Relaxed structures from a DFT study of H at the Σ5 (310)[001] symmetric tilt grain boundary in fcc Rh

They can include metastable forms and reference structures, such as a clean host or a free molecule. Learned potentials proposed many of the starting structures, and made any amorphous part.

A periodic cell (HRh152), relaxed in r2SCAN with the first 24 atoms held:
153
Lattice="7.6012 6.0093 0 -7.6012 6.0093 0 0 0 23.541" pbc="T T T"
Rh -1.9 2.79 0.584
Rh 1.9 2.79 0.584
Rh -1.9 8.799 0.584
Rh 1.9 8.799 0.584
Rh 0 0.885 0.99
Rh -3.801 6.894 0.99
Rh 0 6.894 0.99
Rh 3.801 6.894 0.99
Rh -5.701 5.105 1.767
Rh -1.9 5.105 1.767
Rh 1.9 5.105 1.767
Rh 5.701 5.105 1.767
Rh -1.9 2.1 21.774
Rh 1.9 2.1 21.774
Rh -1.9 8.109 21.774
Rh 1.9 8.109 21.774
Rh -3.8 3.89 22.551
Rh 0 3.889 22.551
Rh 3.8 3.89 22.551
Rh 0 9.899 22.551
Rh -5.701 5.795 22.957
Rh -1.9 5.795 22.957
Rh 1.9 5.794 22.957
Rh 5.701 5.795 22.957
Rh -3.8 3.298 2.265
Rh 0 3.298 2.266
Rh 3.8 3.298 2.265
Rh 0 9.308 2.265
Rh -1.899 7.512 2.85
Rh 1.902 7.512 2.85
Rh -1.899 1.502 2.852
Rh -5.7 7.511 2.852
Rh -3.802 5.695 3.48
Rh -0.001 5.697 3.479
Rh 3.8 5.696 3.48
Rh -0.001 11.704 3.481
Rh -1.901 3.891 4.108
Rh 1.899 3.891 4.107
Rh -1.901 9.9 4.108
Rh 1.9 9.9 4.108
Rh 0 2.094 4.683
Rh -3.801 8.104 4.683
Rh 0 8.104 4.681
Rh 3.801 8.104 4.683
Rh -5.702 6.313 5.26
Rh -1.901 6.314 5.258
Rh 1.899 6.314 5.257
Rh 5.7 6.313 5.26
Rh -3.803 4.503 5.881
Rh -0.002 4.505 5.879
Rh 3.799 4.503 5.881
Rh -0.002 10.511 5.882
Rh -1.903 2.693 6.503
Rh 1.897 2.694 6.503
Rh -1.903 8.701 6.503
Rh 1.898 8.701 6.503
Rh -0.003 0.902 7.08
Rh -3.804 6.911 7.078
Rh -0.004 6.912 7.079
Rh 3.797 6.911 7.078
Rh -5.705 5.114 7.655
Rh -1.904 5.117 7.653
Rh 1.898 5.117 7.653
Rh 5.699 5.114 7.655
Rh -3.808 3.31 8.28
Rh -0.003 3.318 8.278
Rh 3.803 3.309 8.28
Rh -0.002 9.314 8.284
Rh -5.705 7.502 8.909
Rh -1.903 7.502 8.914
Rh 1.894 7.503 8.914
Rh 5.696 7.502 8.909
Rh -3.809 5.711 9.496
Rh -0.004 5.711 9.501
Rh 3.801 5.711 9.496
Rh -0.004 11.703 9.495
Rh -1.922 3.905 9.984
Rh 1.915 3.905 9.983
Rh -1.902 9.91 10.001
Rh 1.895 9.91 10.001
Rh -0.003 2.105 10.735
Rh -3.8 8.121 10.777
Rh -0.002 8.12 10.786
Rh 3.796 8.122 10.777
Rh -5.704 6.219 11.186
Rh -1.912 6.218 11.184
Rh 1.905 6.218 11.184
Rh 5.697 6.218 11.185
H 0.003 3.337 12.1
Rh -1.922 3.218 12.352
Rh 1.915 3.218 12.352
Rh -1.906 9.227 12.355
Rh 1.899 9.227 12.354
Rh -3.812 5.123 12.769
Rh 3.799 5.123 12.769
Rh -0.007 5.169 12.777
Rh -0.006 11.132 12.759
Rh -5.701 6.908 13.543
Rh -1.907 6.914 13.541
Rh 1.898 6.913 13.541
Rh 5.691 6.908 13.543
Rh -3.803 8.722 14.046
Rh -0.004 8.718 14.038
Rh 3.796 8.722 14.045
Rh -0.004 2.701 14.085
Rh -1.911 4.51 14.639
Rh 1.902 4.51 14.639
Rh -1.903 10.513 14.627
Rh 1.894 10.513 14.626
Rh -0.003 0.307 15.256
Rh -3.803 6.322 15.258
Rh -0.003 6.322 15.261
Rh 3.797 6.322 15.258
Rh -1.903 2.116 15.886
Rh 1.901 2.116 15.887
Rh -1.899 8.126 15.886
Rh 1.897 8.126 15.887
Rh -3.804 3.91 16.462
Rh -0.002 3.915 16.467
Rh 3.8 3.91 16.462
Rh -0.002 9.92 16.46
Rh -5.704 5.701 17.037
Rh -1.904 5.704 17.04
Rh 1.898 5.704 17.04
Rh 5.698 5.701 17.037
Rh -0.002 1.501 17.66
Rh -3.802 7.511 17.66
Rh -0.002 7.513 17.663
Rh 3.797 7.511 17.66
Rh -1.903 3.311 18.283
Rh 1.9 3.311 18.283
Rh -1.901 9.321 18.282
Rh 1.899 9.321 18.282
Rh -3.803 5.103 18.858
Rh -0.003 5.103 18.862
Rh 3.798 5.103 18.858
Rh -0.003 11.112 18.858
Rh -5.704 6.897 19.433
Rh -1.903 6.897 19.434
Rh 1.896 6.897 19.434
Rh 5.697 6.897 19.433
Rh -0.002 2.693 20.061
Rh -3.802 8.702 20.062
Rh -0.002 8.703 20.063
Rh 3.798 8.702 20.061
Rh -5.701 4.508 20.69
Rh -1.901 4.507 20.691
Rh 1.9 4.508 20.69
Rh 5.701 4.508 20.69
Rh -0.001 0.294 21.274
Rh -3.802 6.304 21.276
Rh -0.001 6.305 21.277
Rh 3.8 6.304 21.276

A periodic cell (HRh152), relaxed in r2SCAN with the first 24 atoms held:
153
Lattice="7.6012 6.0093 0 -7.6012 6.0093 0 0 0 23.541" pbc="T T T"
Rh -1.9 2.79 0.584
Rh 1.9 2.79 0.584
Rh -1.9 8.799 0.584
Rh 1.9 8.799 0.584
Rh 0 0.885 0.99
Rh -3.801 6.894 0.99
Rh 0 6.894 0.99
Rh 3.801 6.894 0.99
Rh -5.701 5.105 1.767
Rh -1.9 5.105 1.767
Rh 1.9 5.105 1.767
Rh 5.701 5.105 1.767
Rh -1.9 2.1 21.774
Rh 1.9 2.1 21.774
Rh -1.9 8.109 21.774
Rh 1.9 8.109 21.774
Rh -3.8 3.89 22.551
Rh 0 3.889 22.551
Rh 3.8 3.89 22.551
Rh 0 9.899 22.551
Rh -5.701 5.795 22.957
Rh -1.9 5.795 22.957
Rh 1.9 5.794 22.957
Rh 5.701 5.795 22.957
Rh -3.801 3.299 2.264
Rh 0 3.3 2.263
Rh 3.801 3.299 2.265
Rh 0 9.308 2.266
Rh -1.899 1.503 2.851
Rh 1.902 1.503 2.851
Rh -1.899 7.513 2.852
Rh 1.902 7.513 2.852
Rh -3.801 5.698 3.48
Rh -0.001 5.699 3.479
Rh 3.799 5.698 3.48
Rh -0.001 11.707 3.481
Rh -1.9 3.893 4.107
Rh 1.899 3.893 4.107
Rh -1.901 9.903 4.109
Rh 1.9 9.903 4.109
Rh 0 2.098 4.68
Rh -3.8 8.108 4.683
Rh 0 8.107 4.684
Rh 3.801 8.108 4.683
Rh -5.701 6.317 5.259
Rh -1.901 6.317 5.26
Rh 1.899 6.317 5.26
Rh 5.699 6.317 5.259
Rh -3.801 4.507 5.881
Rh -0.002 4.509 5.879
Rh 3.798 4.507 5.881
Rh -0.002 10.516 5.882
Rh -1.904 2.7 6.501
Rh 1.898 2.7 6.501
Rh -1.903 8.707 6.504
Rh 1.898 8.707 6.504
Rh -0.003 0.911 7.074
Rh -3.803 6.916 7.079
Rh -0.004 6.917 7.082
Rh 3.796 6.916 7.08
Rh -5.702 5.121 7.655
Rh -1.901 5.121 7.656
Rh 1.895 5.122 7.656
Rh 5.696 5.121 7.655
Rh -3.803 3.318 8.284
Rh -0.003 3.319 8.28
Rh 3.798 3.318 8.284
Rh -0.002 9.322 8.286
Rh 1.902 1.507 8.902
Rh -1.903 7.51 8.915
Rh 1.894 7.51 8.915
Rh 5.691 7.516 8.902
Rh -3.803 5.718 9.497
Rh -0.003 5.715 9.505
Rh 3.796 5.718 9.497
Rh -0.003 11.717 9.458
Rh -1.906 3.91 10.001
Rh 1.899 3.91 10
Rh -1.909 9.914 9.999
Rh 1.902 9.914 9.999
Rh -0.003 2.165 10.767
Rh -3.799 8.13 10.773
Rh -0.003 8.129 10.783
Rh 3.794 8.13 10.772
Rh -5.685 6.226 11.19
Rh -1.906 6.224 11.188
Rh 1.899 6.224 11.188
Rh 5.679 6.226 11.19
H -0.003 0.326 11.438
Rh -1.912 3.211 12.358
Rh 1.905 3.211 12.358
Rh -1.904 9.221 12.357
Rh 1.897 9.22 12.356
Rh -3.805 5.114 12.765
Rh -0.007 5.112 12.756
Rh 3.792 5.115 12.765
Rh -0.006 11.116 12.807
Rh -1.903 6.904 13.541
Rh 1.893 6.904 13.541
Rh -5.688 6.909 13.558
Rh 5.678 6.908 13.558
Rh -0.004 2.704 14.042
Rh -3.8 8.714 14.047
Rh -0.004 8.698 14.049
Rh 3.792 8.714 14.047
Rh -1.903 4.496 14.627
Rh 1.894 4.496 14.627
Rh -1.906 10.505 14.633
Rh 1.897 10.505 14.632
Rh -0.003 0.312 15.263
Rh -3.798 6.312 15.261
Rh -0.003 6.307 15.258
Rh 3.792 6.312 15.261
Rh -1.902 2.112 15.889
Rh 1.9 2.112 15.889
Rh -1.9 8.118 15.887
Rh 1.898 8.117 15.887
Rh -3.802 3.905 16.463
Rh -0.002 3.906 16.463
Rh 3.798 3.905 16.463
Rh -0.002 9.915 16.461
Rh -5.704 5.697 17.038
Rh -1.903 5.695 17.038
Rh 1.897 5.696 17.038
Rh 5.698 5.698 17.038
Rh -0.002 1.499 17.663
Rh -3.802 7.507 17.661
Rh -0.002 7.505 17.66
Rh 3.798 7.507 17.661
Rh -1.901 3.308 18.284
Rh 1.899 3.308 18.284
Rh -1.901 9.316 18.282
Rh 1.899 9.317 18.282
Rh -3.804 5.099 18.858
Rh -0.003 5.099 18.86
Rh 3.798 5.099 18.858
Rh -0.003 11.108 18.858
Rh -5.705 6.895 19.433
Rh -1.904 6.894 19.433
Rh 1.897 6.894 19.433
Rh 5.698 6.894 19.434
Rh -0.002 2.692 20.062
Rh -3.802 8.7 20.062
Rh -0.002 8.7 20.06
Rh 3.799 8.7 20.062
Rh -5.701 4.506 20.69
Rh -1.901 4.507 20.691
Rh 1.9 4.507 20.691
Rh 5.701 4.506 20.69
Rh 0 0.293 21.275
Rh -3.802 6.303 21.276
Rh -0.001 6.303 21.275
Rh 3.8 6.303 21.276

A periodic cell (HRh152), relaxed in r2SCAN with the first 24 atoms held:
153
Lattice="7.6012 6.0093 0 -7.6012 6.0093 0 0 0 23.541" pbc="T T T"
Rh -1.9 2.79 0.584
Rh 1.9 2.79 0.584
Rh -1.9 8.799 0.584
Rh 1.9 8.799 0.584
Rh 0 0.885 0.99
Rh -3.801 6.894 0.99
Rh 0 6.894 0.99
Rh 3.801 6.894 0.99
Rh -5.701 5.105 1.767
Rh -1.9 5.105 1.767
Rh 1.9 5.105 1.767
Rh 5.701 5.105 1.767
Rh -1.9 2.1 21.774
Rh 1.9 2.1 21.774
Rh -1.9 8.109 21.774
Rh 1.9 8.109 21.774
Rh -3.8 3.89 22.551
Rh 0 3.889 22.551
Rh 3.8 3.89 22.551
Rh 0 9.899 22.551
Rh -5.701 5.795 22.957
Rh -1.9 5.795 22.957
Rh 1.9 5.794 22.957
Rh 5.701 5.795 22.957
Rh -3.8 3.299 2.264
Rh 0 3.299 2.266
Rh 3.801 3.3 2.265
Rh 0.001 9.309 2.263
Rh 1.902 7.513 2.849
Rh -1.899 1.504 2.851
Rh 1.902 1.504 2.851
Rh -1.898 7.513 2.851
Rh -3.801 5.698 3.48
Rh 0 5.698 3.48
Rh 3.801 5.698 3.48
Rh 0 11.708 3.48
Rh -1.9 3.894 4.108
Rh 1.901 3.893 4.108
Rh -1.899 9.903 4.107
Rh 1.9 9.903 4.106
Rh 0.001 2.098 4.684
Rh -3.799 8.107 4.683
Rh 0.002 8.108 4.681
Rh 3.802 8.108 4.682
Rh -5.7 6.317 5.26
Rh -1.9 6.317 5.259
Rh 1.901 6.317 5.255
Rh 5.702 6.317 5.26
Rh -3.802 4.508 5.881
Rh -0.001 4.507 5.88
Rh 3.802 4.508 5.88
Rh 0.001 10.518 5.881
Rh -1.903 2.698 6.504
Rh 1.9 2.698 6.503
Rh -1.897 8.707 6.499
Rh 1.9 8.71 6.499
Rh -0.002 0.908 7.08
Rh -3.803 6.916 7.079
Rh 0 6.918 7.075
Rh 3.798 6.918 7.077
Rh -5.702 5.121 7.657
Rh -1.902 5.121 7.655
Rh 1.901 5.122 7.65
Rh 5.701 5.122 7.655
Rh -3.803 3.318 8.283
Rh -0.006 3.316 8.281
Rh 3.809 3.315 8.275
Rh -0.001 9.329 8.284
Rh -5.703 7.509 8.91
Rh -1.903 7.512 8.911
Rh 1.898 7.519 8.904
Rh 5.697 7.511 8.913
Rh -3.803 5.715 9.501
Rh -0.008 5.732 9.472
Rh 3.802 5.72 9.491
Rh -0.001 11.721 9.502
Rh -1.903 3.91 10.001
Rh 1.917 3.898 9.976
Rh -1.905 9.918 10
Rh 1.899 9.92 10.004
Rh -0.015 2.094 10.766
Rh -3.796 8.127 10.77
Rh -0.011 8.143 10.771
Rh 3.804 8.135 10.77
Rh -5.701 6.228 11.188
Rh -1.906 6.227 11.187
Rh 5.694 6.221 11.186
Rh 1.907 6.263 11.186
H 0.962 4.643 11.43
Rh -1.904 3.209 12.355
Rh 1.896 3.184 12.363
Rh -1.909 9.219 12.356
Rh 1.897 9.212 12.354
Rh -3.81 5.112 12.76
Rh -0.037 5.131 12.822
Rh 3.801 5.119 12.773
Rh -0.006 11.121 12.756
Rh -5.709 6.897 13.549
Rh -1.912 6.907 13.547
Rh 5.695 6.903 13.541
Rh 1.9 6.909 13.558
Rh -3.808 8.712 14.048
Rh -0.006 8.711 14.041
Rh 3.797 8.711 14.043
Rh -0.011 2.692 14.057
Rh -1.912 4.496 14.635
Rh 1.896 4.497 14.639
Rh -1.905 10.505 14.627
Rh 1.894 10.502 14.626
Rh -0.006 0.299 15.258
Rh -3.806 6.312 15.259
Rh -0.005 6.322 15.273
Rh 3.799 6.313 15.261
Rh -1.904 2.108 15.888
Rh 1.897 2.108 15.888
Rh -1.903 8.119 15.889
Rh 1.898 8.12 15.89
Rh -3.807 3.904 16.464
Rh -0.005 3.906 16.463
Rh 3.798 3.905 16.462
Rh -0.004 9.914 16.461
Rh -5.706 5.695 17.037
Rh -1.907 5.697 17.041
Rh 1.896 5.697 17.041
Rh 5.697 5.695 17.038
Rh -0.004 1.496 17.66
Rh -3.805 7.506 17.661
Rh -0.004 7.51 17.668
Rh 3.797 7.506 17.662
Rh -1.904 3.307 18.283
Rh 1.898 3.307 18.282
Rh -1.903 9.317 18.284
Rh 1.897 9.316 18.285
Rh -3.805 5.099 18.859
Rh -0.004 5.099 18.86
Rh 3.797 5.099 18.859
Rh -0.004 11.108 18.859
Rh -5.706 6.894 19.433
Rh -1.905 6.894 19.435
Rh 1.896 6.894 19.435
Rh 5.696 6.894 19.433
Rh -0.003 2.69 20.061
Rh -3.803 8.7 20.062
Rh -0.002 8.701 20.063
Rh 3.798 8.7 20.062
Rh -5.702 4.507 20.692
Rh -1.901 4.506 20.69
Rh 1.899 4.506 20.69
Rh 5.7 4.507 20.691
Rh -0.001 0.293 21.275
Rh -3.802 6.302 21.275
Rh -0.001 6.302 21.276
Rh 3.8 6.302 21.276

A slab (HRh152), relaxed in r2SCAN with the first 24 atoms held:
153
Lattice="7.6012 6.0093 0 -7.6012 6.0093 0 0 0 35.29" pbc="T T F"
Rh -1.902 2.07 15.888
Rh 1.899 2.069 15.888
Rh -1.902 8.079 15.888
Rh 1.899 8.079 15.888
Rh -3.802 3.863 16.633
Rh -0.002 3.863 16.633
Rh 3.799 3.863 16.633
Rh -0.002 9.872 16.633
Rh -5.702 5.768 17.058
Rh -1.902 5.768 17.058
Rh 1.899 5.768 17.058
Rh 5.699 5.768 17.058
Rh -1.902 2.848 18.229
Rh 1.899 2.848 18.229
Rh -1.902 8.857 18.229
Rh 1.899 8.857 18.229
Rh -0.002 0.94 18.611
Rh -3.802 6.949 18.611
Rh -0.002 6.949 18.611
Rh 3.799 6.949 18.611
Rh -5.702 5.164 19.42
Rh -1.902 5.164 19.42
Rh 1.899 5.164 19.42
Rh 5.699 5.164 19.42
Rh -1.905 3.291 6.494
Rh 1.895 3.291 6.493
Rh -1.905 9.3 6.493
Rh 1.895 9.301 6.494
Rh -3.805 5.057 7.042
Rh -0.005 5.057 7.042
Rh 3.796 5.057 7.042
Rh -0.005 11.066 7.042
Rh -5.705 6.87 7.572
Rh -1.904 6.87 7.572
Rh 1.896 6.87 7.572
Rh 5.697 6.87 7.572
Rh -0.005 2.652 8.118
Rh -3.806 8.661 8.118
Rh -0.005 8.661 8.118
Rh 3.795 8.661 8.118
Rh -1.905 4.494 8.758
Rh 1.895 4.494 8.758
Rh -1.905 10.503 8.758
Rh 1.895 10.503 8.758
Rh -0.004 0.302 9.364
Rh -3.805 6.311 9.364
Rh -0.004 6.311 9.364
Rh 3.797 6.311 9.364
Rh -1.904 2.077 9.946
Rh 1.897 2.077 9.946
Rh -1.904 8.086 9.946
Rh 1.897 8.086 9.946
Rh -3.804 3.882 10.555
Rh -0.004 3.882 10.555
Rh 3.797 3.882 10.555
Rh -0.004 9.891 10.555
Rh -5.704 5.674 11.14
Rh -1.903 5.674 11.14
Rh 1.897 5.674 11.14
Rh 5.698 5.674 11.14
Rh -0.003 1.472 11.761
Rh -3.804 7.481 11.761
Rh -0.003 7.481 11.761
Rh 3.797 7.481 11.761
Rh -1.902 3.264 12.36
Rh 1.898 3.264 12.36
Rh -1.903 9.273 12.36
Rh 1.898 9.273 12.36
Rh -3.804 5.068 12.95
Rh -0.003 5.068 12.95
Rh 3.798 5.068 12.95
Rh -0.003 11.077 12.95
Rh -5.704 6.869 13.543
Rh -1.903 6.869 13.543
Rh 1.897 6.869 13.543
Rh 5.698 6.869 13.543
Rh -0.003 2.662 14.161
Rh -3.803 8.672 14.161
Rh -0.003 8.672 14.161
Rh 3.798 8.672 14.161
Rh -1.902 4.473 14.779
Rh 1.899 4.473 14.779
Rh -1.902 10.483 14.779
Rh 1.899 10.483 14.779
Rh -0.001 0.261 15.371
Rh -3.802 6.271 15.371
Rh -0.001 6.271 15.371
Rh 3.799 6.271 15.371
Rh -3.801 3.356 19.917
Rh -0.001 3.355 19.918
Rh 3.8 3.356 19.917
Rh -0.001 9.366 19.916
Rh -1.901 1.559 20.497
Rh 1.899 1.559 20.497
Rh -1.9 7.569 20.498
Rh 1.899 7.568 20.497
Rh -3.804 5.758 21.127
Rh -0.003 5.757 21.128
Rh 3.799 5.758 21.128
Rh -0.003 11.768 21.127
Rh -1.903 3.952 21.749
Rh 1.896 3.953 21.75
Rh -1.903 9.962 21.747
Rh 1.898 9.962 21.747
Rh -0.003 2.15 22.335
Rh -3.805 8.162 22.333
Rh 0.001 8.162 22.334
Rh 3.799 8.16 22.334
Rh -5.701 6.36 22.926
Rh -1.903 6.364 22.917
Rh 1.899 6.359 22.925
Rh 5.699 6.361 22.926
Rh -3.801 4.564 23.528
Rh -0.005 4.566 23.531
Rh 3.798 4.566 23.526
Rh -0.002 10.577 23.526
Rh 1.896 2.758 24.148
Rh -1.903 8.77 24.145
Rh 1.897 8.767 24.142
Rh -1.902 2.76 24.152
Rh -0.003 0.967 24.736
Rh -3.796 6.975 24.726
Rh -0.005 6.978 24.731
Rh 3.801 6.978 24.733
Rh -5.701 5.172 25.342
Rh -1.901 5.17 25.34
Rh 1.896 5.173 25.339
Rh 5.699 5.172 25.341
Rh -3.804 3.396 25.923
Rh -0.005 3.395 25.93
Rh 3.795 3.395 25.921
Rh -0.003 9.401 25.917
Rh -1.905 1.574 26.535
Rh 1.898 1.58 26.529
Rh -1.906 7.589 26.527
Rh 1.9 7.59 26.529
Rh -3.8 5.749 27.167
Rh 3.791 5.743 27.165
Rh -0.006 5.757 27.16
Rh -0.001 11.748 27.167
Rh 1.902 3.958 27.711
Rh -1.906 9.967 27.714
Rh 1.896 9.966 27.711
Rh -1.914 3.96 27.755
Rh 3.782 8.144 28.245
Rh -3.805 8.152 28.243
Rh -0.005 8.156 28.243
Rh 0.001 2.133 28.273
Rh -5.698 6.379 28.794
Rh -1.906 6.404 28.797
Rh 1.892 6.385 28.793
Rh 5.691 6.359 28.795
H -1.058 3.273 29.099

A slab (HRh152), relaxed in r2SCAN with the first 24 atoms held:
153
Lattice="7.6012 6.0093 0 -7.6012 6.0093 0 0 0 35.29" pbc="T T F"
Rh -1.902 2.07 15.888
Rh 1.899 2.069 15.888
Rh -1.902 8.079 15.888
Rh 1.899 8.079 15.888
Rh -3.802 3.863 16.633
Rh -0.002 3.863 16.633
Rh 3.799 3.863 16.633
Rh -0.002 9.872 16.633
Rh -5.702 5.768 17.058
Rh -1.902 5.768 17.058
Rh 1.899 5.768 17.058
Rh 5.699 5.768 17.058
Rh -1.902 2.848 18.229
Rh 1.899 2.848 18.229
Rh -1.902 8.857 18.229
Rh 1.899 8.857 18.229
Rh -0.002 0.94 18.611
Rh -3.802 6.949 18.611
Rh -0.002 6.949 18.611
Rh 3.799 6.949 18.611
Rh -5.702 5.164 19.42
Rh -1.902 5.164 19.42
Rh 1.899 5.164 19.42
Rh 5.699 5.164 19.42
H -4.859 6.189 6.187
Rh -1.899 3.284 6.493
Rh 1.893 3.309 6.491
Rh -1.91 9.3 6.494
Rh 1.889 9.274 6.492
Rh -3.8 5.048 7.014
Rh -0.005 5.058 7.044
Rh 3.795 5.062 7.044
Rh -0.019 11.059 7.042
Rh -5.716 6.875 7.532
Rh -1.899 6.873 7.576
Rh 1.894 6.873 7.572
Rh 5.696 6.872 7.575
Rh -0.001 2.655 8.12
Rh -3.807 8.672 8.127
Rh -0.01 8.658 8.122
Rh 3.799 8.654 8.12
Rh -1.904 4.495 8.758
Rh 1.894 4.495 8.761
Rh -1.902 10.505 8.759
Rh 1.895 10.499 8.752
Rh -0.004 0.302 9.364
Rh -3.806 6.31 9.356
Rh -0.006 6.31 9.366
Rh 3.797 6.307 9.37
Rh -1.902 2.078 9.945
Rh 1.899 2.076 9.947
Rh -1.906 8.088 9.948
Rh 1.898 8.087 9.946
Rh -3.804 3.882 10.55
Rh 0.004 3.881 10.56
Rh 3.795 3.884 10.556
Rh -0.001 9.893 10.553
Rh -5.703 5.676 11.135
Rh -1.906 5.674 11.138
Rh 1.897 5.677 11.143
Rh 5.697 5.674 11.145
Rh -0.002 1.47 11.76
Rh -3.806 7.481 11.757
Rh -0.003 7.482 11.762
Rh 3.798 7.483 11.762
Rh -1.901 3.264 12.36
Rh 1.897 3.268 12.369
Rh -1.902 9.273 12.361
Rh 1.898 9.275 12.36
Rh -3.804 5.067 12.948
Rh 3.801 5.069 12.95
Rh -0.005 5.07 12.951
Rh -0.002 11.077 12.95
Rh -5.704 6.868 13.542
Rh -1.905 6.87 13.541
Rh 1.897 6.869 13.544
Rh 5.698 6.87 13.544
Rh -0.003 2.663 14.161
Rh -3.804 8.671 14.16
Rh -0.002 8.672 14.161
Rh 3.798 8.673 14.161
Rh -1.902 4.474 14.779
Rh 1.9 4.474 14.778
Rh -1.902 10.482 14.779
Rh 1.899 10.483 14.779
Rh -0.001 0.262 15.371
Rh -3.802 6.27 15.37
Rh -0.001 6.271 15.371
Rh 3.8 6.272 15.373
Rh -3.802 3.355 19.917
Rh -0.001 3.355 19.917
Rh 3.8 3.355 19.917
Rh -0.001 9.364 19.917
Rh -1.902 1.559 20.497
Rh 1.899 1.559 20.497
Rh -1.902 7.568 20.497
Rh 1.899 7.568 20.497
Rh -3.803 5.757 21.127
Rh -0.003 5.757 21.127
Rh 3.798 5.757 21.127
Rh -0.003 11.767 21.127
Rh -1.904 3.952 21.748
Rh 1.897 3.952 21.748
Rh -1.903 9.961 21.748
Rh 1.897 9.961 21.748
Rh -0.003 2.15 22.333
Rh -3.803 8.16 22.333
Rh -0.003 8.16 22.333
Rh 3.798 8.16 22.334
Rh -5.703 6.359 22.925
Rh -1.903 6.359 22.925
Rh 1.898 6.359 22.925
Rh 5.699 6.359 22.925
Rh -3.804 4.565 23.526
Rh -0.003 4.565 23.526
Rh 3.797 4.565 23.526
Rh -0.003 10.574 23.527
Rh -1.903 2.757 24.146
Rh 1.897 2.757 24.146
Rh -1.903 8.767 24.146
Rh 1.897 8.767 24.146
Rh -0.004 0.966 24.731
Rh -3.805 6.975 24.731
Rh -0.004 6.975 24.732
Rh 3.797 6.975 24.732
Rh -5.704 5.17 25.341
Rh -1.904 5.17 25.341
Rh 1.897 5.17 25.341
Rh 5.697 5.17 25.341
Rh -3.805 3.395 25.922
Rh -0.004 3.395 25.922
Rh 3.797 3.395 25.922
Rh -0.004 9.405 25.922
Rh -1.905 1.577 26.529
Rh 1.895 1.577 26.529
Rh -1.905 7.587 26.529
Rh 1.895 7.587 26.529
Rh -3.806 5.745 27.168
Rh -0.005 5.745 27.168
Rh 3.795 5.745 27.168
Rh -0.005 11.755 27.168
Rh -1.905 3.954 27.714
Rh 1.896 3.954 27.714
Rh -1.905 9.963 27.714
Rh 1.896 9.963 27.714
Rh -0.005 2.141 28.245
Rh -3.805 8.15 28.245
Rh -0.005 8.15 28.245
Rh 3.796 8.15 28.245
Rh -5.706 6.385 28.793
Rh -1.905 6.385 28.793
Rh 1.895 6.385 28.793
Rh 5.696 6.385 28.793
